Relaxed structures: Im-3m Li(100) on I41md NbAs(103)

9 cells of Li(100) on 4 of NbAs(103), with [01-2] along [3-1-1]; the film is strained by +3.2% and −3.6% in the plane and +0.5% along its normal. The learned potential PET-MAD placed the film on the substrate, for up to three pairs of terminations. DFT then relaxed up to 6 Å on each side of the interface, with the rest of the substrate held and the rest of the film rigid, and the same atoms of each slab alone.

The interface (As40Li63Nb40), relaxed in r2SCAN+rVV10:
143
Lattice="1.7268 7.8209 0 -13.8142 0 0 0 0 35.84" pbc="T T F"
As -10.361 2.662 6.513
As -6.908 2.662 6.513
As -3.454 2.662 6.513
As -0.001 2.662 6.513
Nb -12.087 4.562 6.822
Nb -8.634 4.562 6.822
Nb -5.18 4.562 6.822
Nb -1.727 4.562 6.822
Nb -10.362 0.245 7.109
Nb -6.908 0.245 7.109
Nb -3.454 0.245 7.109
Nb -0.001 0.245 7.109
As -10.36 6.281 7.541
As -6.906 6.281 7.541
As -3.453 6.281 7.541
As 0.001 6.281 7.541
Nb -12.087 2.436 8.688
Nb -8.634 2.436 8.688
Nb -5.18 2.436 8.688
Nb -1.727 2.436 8.688
Nb -12.088 5.706 9.487
Nb -8.634 5.706 9.487
Nb -5.181 5.706 9.487
Nb -1.727 5.706 9.487
As -10.363 0.558 9.564
As -6.909 0.558 9.564
As -3.456 0.558 9.564
As -0.002 0.558 9.564
As -10.361 3.817 10.151
As -6.908 3.817 10.151
As -3.454 3.817 10.151
As -0.001 3.817 10.151
Nb -12.087 0.084 11.449
Nb -8.634 0.084 11.449
Nb -5.18 0.084 11.449
Nb -1.727 0.084 11.449
Nb -12.087 3.423 12.096
Nb -8.634 3.423 12.096
Nb -5.18 3.423 12.096
Nb -1.727 3.423 12.096
As -12.087 6.041 12.105
As -8.634 6.041 12.105
As -5.18 6.041 12.105
As -1.727 6.041 12.105
As -10.361 1.559 12.752
As -6.907 1.559 12.752
As -3.454 1.559 12.752
As 0 1.559 12.752
Nb -10.349 5.589 14.02
Nb -6.908 5.59 14.025
Nb -3.467 5.587 14.017
Nb 0.003 5.59 14.014
Nb -12.082 1.128 14.692
Nb -8.638 1.126 14.695
Nb -5.188 1.122 14.683
Nb -1.724 1.124 14.683
As -12.082 3.733 14.71
As -8.635 3.733 14.735
As -5.192 3.73 14.721
As -1.731 3.733 14.694
As -1.745 7.089 15.242
As -12.071 7.091 15.256
As -8.622 7.081 15.29
As -5.197 7.076 15.3
Nb -3.433 3.303 16.625
Nb -0.014 3.28 16.61
Nb -10.373 3.291 16.662
Nb -6.902 3.284 16.677
Nb -0.014 6.595 17.04
Nb -10.347 6.606 17.119
Nb -3.45 6.612 17.121
Nb -6.927 6.605 17.19
As -12.124 1.397 17.321
As -8.634 1.415 17.316
As -5.131 1.399 17.286
As -1.742 1.384 17.302
As -12.117 4.879 17.901
As -1.705 4.861 17.917
As -5.143 4.852 17.988
As -8.657 4.851 18.056
Li -0.07 0.408 18.845
Li -3.443 0.404 18.927
Li -10.389 0.7 18.874
Li -6.869 0.965 18.927
Li -4.79 2.753 19.349
Li -12.269 2.854 19.345
Li -1.623 2.754 19.378
Li -8.965 2.789 19.541
Li -6.84 4.284 19.658
Li -3.199 4.986 19.882
Li -10.661 5.159 19.892
Li 0.009 5.221 19.867
Li -5.402 6.465 19.88
Li -8.375 6.323 20.119
Li -12.377 0.532 21.038
Li -1.753 0.252 21.341
Li -3.267 7.764 21.388
Li -8.39 0.405 21.735
Li -6.49 2.319 21.677
Li -3.494 2.468 21.965
Li -0.336 2.768 22.105
Li -11.025 3.031 22.175
Li -8.281 4.42 22.355
Li -5.048 5.07 22.36
Li -12.007 6.13 22.37
Li -1.61 5.579 22.451
Li -9.002 7.387 22.798
Li -2.051 0.199 24.307
Li -12.603 1.068 24.307
Li -9.341 1.937 24.307
Li -6.08 2.806 24.307
Li -2.818 3.675 24.307
Li 0.444 4.544 24.307
Li -10.109 5.413 24.307
Li -6.847 6.282 24.307
Li -3.586 7.151 24.307
Li -7.327 0.639 25.999
Li -4.065 1.508 25.999
Li -0.803 2.377 25.999
Li -11.356 3.246 25.999
Li -8.094 4.115 25.999
Li -4.832 4.984 25.999
Li -1.571 5.853 25.999
Li -12.123 6.722 25.999
Li -8.862 7.591 25.999
Li -2.05 0.211 27.683
Li -12.602 1.08 27.683
Li -9.341 1.949 27.683
Li -6.079 2.818 27.683
Li -2.817 3.687 27.683
Li 0.444 4.556 27.683
Li -10.108 5.425 27.683
Li -6.847 6.294 27.683
Li -3.585 7.163 27.683
Li -7.328 0.648 29.537
Li -4.066 1.517 29.537
Li -0.804 2.386 29.537
Li -11.357 3.255 29.537
Li -8.095 4.124 29.537
Li -4.833 4.993 29.537
Li -1.572 5.862 29.537
Li -12.124 6.731 29.537
Li -8.863 7.6 29.537

The strained slab of Im-3m Li(100) alone (Li63), relaxed in r2SCAN+rVV10:
63
Lattice="1.7268 7.8209 0 -13.8142 0 0 0 0 24" pbc="T T F"
Li -7.332 0.703 6.769
Li -4.07 1.572 6.769
Li -0.808 2.441 6.769
Li -11.361 3.31 6.769
Li -8.099 4.179 6.769
Li -4.837 5.048 6.769
Li -1.576 5.917 6.769
Li -12.128 6.786 6.769
Li -8.867 7.655 6.769
Li -2.054 0.266 8.624
Li -12.607 1.135 8.624
Li -9.345 2.004 8.624
Li -6.084 2.873 8.624
Li -2.822 3.742 8.624
Li 0.44 4.611 8.624
Li -10.113 5.48 8.624
Li -6.851 6.349 8.624
Li -3.589 7.218 8.624
Li -7.331 0.695 10.309
Li -4.069 1.564 10.309
Li -0.808 2.433 10.309
Li -11.36 3.302 10.309
Li -8.098 4.17 10.309
Li -4.837 5.04 10.309
Li -1.575 5.909 10.309
Li -12.128 6.777 10.309
Li -8.866 7.647 10.309
Li -2.055 0.256 12.001
Li -12.607 1.125 12.001
Li -9.346 1.994 12.001
Li -6.084 2.863 12.001
Li -2.822 3.732 12.001
Li 0.439 4.601 12.001
Li -10.113 5.469 12.001
Li -6.851 6.338 12.001
Li -3.59 7.207 12.001
Li -7.331 0.695 13.693
Li -4.069 1.564 13.693
Li -0.807 2.433 13.693
Li -11.36 3.302 13.693
Li -8.098 4.171 13.693
Li -4.837 5.04 13.693
Li -1.575 5.909 13.693
Li -12.127 6.778 13.693
Li -8.866 7.647 13.693
Li -2.054 0.267 15.377
Li -12.607 1.136 15.377
Li -9.345 2.005 15.377
Li -6.083 2.874 15.377
Li -2.822 3.743 15.377
Li 0.44 4.612 15.377
Li -10.113 5.481 15.377
Li -6.851 6.35 15.377
Li -3.589 7.219 15.377
Li -7.332 0.704 17.231
Li -4.07 1.573 17.231
Li -0.808 2.442 17.231
Li -11.361 3.311 17.231
Li -8.099 4.18 17.231
Li -4.838 5.049 17.231
Li -1.576 5.918 17.231
Li -12.129 6.787 17.231
Li -8.867 7.656 17.231
